Relaxed crystal structures

NaSbF6 (Fm-3m), relaxed in HSE06:
{"group": "Fm-3m", "cell": {"a": 8.396}, "sites": [["Na", "4b", 0.5, 0.5, 0.5], ["Sb", "4a", 0, 0, 0], ["F", "24e", 0.2247, 0, 0]]}

LiSbF6 (R-3), relaxed in HSE06:
{"group": "R-3", "cell": {"a": 5.369, "c": 13.625}, "sites": [["Li", "3b", 0, 0, 0.5], ["Sb", "3a", 0, 0, 0], ["F", "18f", 0.2379, 0.3189, 0.0799]]}

NaSbF6 (R-3), relaxed in HSE06:
{"group": "R-3", "cell": {"a": 5.787, "c": 14.623}, "sites": [["Na", "3b", 0, 0, 0.5], ["Sb", "3a", 0, 0, 0], ["F", "18f", 0.2117, 0.2989, 0.0746]]}

KSbF6 (P312), relaxed in HSE06:
{"group": "P312", "cell": {"a": 5.803, "c": 5.508}, "sites": [["K", "1d", "1/3", "2/3", 0.5], ["Sb", "1a", 0, 0, 0], ["F", "6l", 0.2622, 0.2674, 0.1997]]}

NaSbF6 (P312), relaxed in HSE06:
{"group": "P312", "cell": {"a": 5.315, "c": 5.072}, "sites": [["Na", "1d", "1/3", "2/3", 0.5], ["Sb", "1a", 0, 0, 0], ["F", "6l", 0.2837, 0.2934, 0.2175]]}
